Relaxed structures: Si0.15625Ge0.84375/Si0.8125Ge0.0625Sn0.125 on Si0.15625Ge0.84375(001)

Each layer is strained to the substrate's lattice, and an alloy is one quasirandom cell.

Bulk Si0.8125Ge0.0625Sn0.125, strained in its (001) plane (2 Ge, 26 Si and 4 Sn atoms), relaxed in r2SCAN+rVV10:
32
Lattice="7.9422 0 0 0 7.9422 0 0 0 11.0974" pbc="T T T"
Si 0.139 3.967 0.543
Si 0.055 0.005 0.621
Si 3.82 3.863 0.677
Si 3.926 0.087 0.752
Sn 5.991 4.035 1.977
Ge 6 7.894 1.981
Si 1.949 0.03 2.088
Si 1.935 3.937 2.083
Si 1.874 5.956 3.365
Si 1.954 1.982 3.504
Si 6.084 6.056 3.473
Sn 5.958 1.909 3.634
Si 0.036 5.979 4.867
Sn 3.951 5.972 4.869
Si 0.135 1.978 4.986
Si 3.818 1.975 5.002
Si 0.029 3.974 6.242
Si 0.046 0.005 6.262
Si 3.932 0.087 6.389
Si 3.944 3.888 6.369
Si 5.995 0.012 7.613
Si 5.994 3.957 7.611
Si 1.95 0.011 7.657
Si 1.949 3.955 7.656
Si 1.872 5.967 8.891
Si 6.074 5.954 8.92
Si 1.964 1.964 9.011
Ge 5.978 1.985 9.048
Si 0.046 5.969 10.336
Sn 3.936 5.964 10.347
Si 0.052 1.971 10.384
Si 3.917 1.961 10.4

A superlattice of the two layers (43 Ge, 46 Si and 7 Sn atoms), relaxed in r2SCAN:
96
Lattice="7.9422 0 0 0 7.9422 0 0 0 33.4754" pbc="T T T"
Ge 0.027 4.003 0.671
Si 0.054 7.932 0.716
Ge 3.909 0.094 0.808
Ge 3.937 3.884 0.765
Ge 6 0.057 2.1
Ge 5.977 3.921 2.118
Ge 1.958 3.988 2.166
Ge 1.93 7.931 2.196
Si 5.97 1.985 3.549
Ge 5.965 5.963 3.484
Ge 1.964 1.995 3.58
Ge 1.971 5.952 3.585
Si 3.999 1.987 4.879
Ge 3.991 5.958 4.922
Ge 7.904 1.991 4.984
Ge 7.916 5.954 4.975
Ge 3.981 0.037 6.291
Ge 3.984 3.936 6.297
Si 7.928 3.974 6.336
Si 7.93 7.941 6.33
Ge 1.962 0.004 7.693
Ge 5.978 0.004 7.705
Ge 1.958 3.966 7.7
Ge 5.982 3.967 7.712
Ge 1.969 1.981 9.127
Ge 5.971 1.984 9.118
Ge 1.976 5.959 9.127
Ge 5.964 5.957 9.117
Ge 3.981 1.986 10.511
Ge 3.983 5.95 10.523
Ge 7.93 1.959 10.559
Ge 7.928 5.978 10.571
Ge 3.997 0.002 11.921
Si 7.917 0.009 11.947
Ge 3.986 3.963 11.939
Ge 7.928 3.956 11.967
Ge 1.968 0.013 13.261
Ge 1.997 3.953 13.339
Ge 5.974 0.024 13.38
Ge 5.946 3.94 13.408
Ge 2.024 1.946 14.732
Ge 1.983 5.987 14.667
Si 5.924 1.975 14.802
Ge 5.962 5.958 14.801
Ge 0.008 1.96 16.115
Ge 3.905 5.977 16.143
Si 3.966 1.955 16.164
Ge 0.07 5.971 16.156
Si 0.145 3.945 17.442
Si 3.827 3.955 17.448
Si 0.056 0.015 17.528
Si 3.927 0.001 17.545
Sn 5.967 4.055 18.809
Ge 5.978 7.864 18.825
Si 1.976 0.025 18.93
Si 1.974 3.937 18.915
Si 1.881 5.953 20.199
Si 1.994 1.982 20.331
Si 6.085 6.049 20.331
Sn 5.933 1.908 20.441
Si 0.046 5.975 21.699
Sn 3.949 5.97 21.708
Si 0.135 1.978 21.772
Si 3.827 1.974 21.847
Si 0.05 0.014 23.071
Si 0.032 3.964 23.052
Si 3.935 0.085 23.219
Si 3.946 3.887 23.199
Si 6 0.014 24.427
Si 5.999 3.956 24.422
Si 1.949 0.016 24.473
Si 1.947 3.952 24.47
Si 1.87 5.966 25.698
Si 6.077 5.953 25.724
Si 1.964 1.968 25.822
Ge 5.978 1.987 25.856
Si 0.043 5.969 27.136
Si 0.051 1.974 27.185
Si 3.917 1.969 27.206
Sn 3.938 5.961 27.151
Si 0.133 3.969 28.435
Si 0.053 0.006 28.506
Si 3.924 0.092 28.641
Si 3.823 3.863 28.589
Sn 6 4.031 29.885
Ge 6.002 7.907 29.861
Si 1.943 0.03 29.965
Si 1.922 3.942 29.974
Si 1.866 5.966 31.249
Si 1.935 1.978 31.376
Si 6.087 6.075 31.351
Sn 5.974 1.9 31.541
Si 0.031 6.017 32.747
Sn 3.954 5.982 32.728
Si 3.799 1.97 32.842
Si 0.152 1.95 32.901
